Relaxed point defects in MgNb4SiSn2 (I4/mcm)

Each is one defect in a periodic cell, named by the atoms that it adds and removes. Nearby atoms may have rearranged, and its site needn't be the most stable one. Unless it was free, the lattice is the bulk crystal's, which may come from another functional.

One interstitial He atom (HeMg2Nb8Si2Sn4), relaxed in r2SCAN with the lattice free:
17
Lattice="0.0008 -0.0025 -5.1274 -5.3638 5.3614 -7.6864 5.4366 5.431 -7.6889" pbc="T T T"
Nb -0.741 8.577 -15.37
Nb 3.335 6.138 -12.811
He 0.959 6.304 -12.821
Sn -1.768 7.148 -12.802
Nb 0.791 8.682 -12.807
Mg -0.159 5.174 -11.493
Si -5.352 5.36 -11.528
Nb 3.23 4.607 -10.249
Nb -3.172 6.147 -10.244
Sn 1.778 7.126 -10.248
Mg -0.199 5.166 -8.98
Si -5.354 5.362 -8.964
Nb -0.814 2.189 -7.688
Sn 1.8 3.581 -7.688
Nb -3.162 4.537 -7.685
Nb 0.797 2.179 -5.123
Sn -1.872 3.481 -5.128
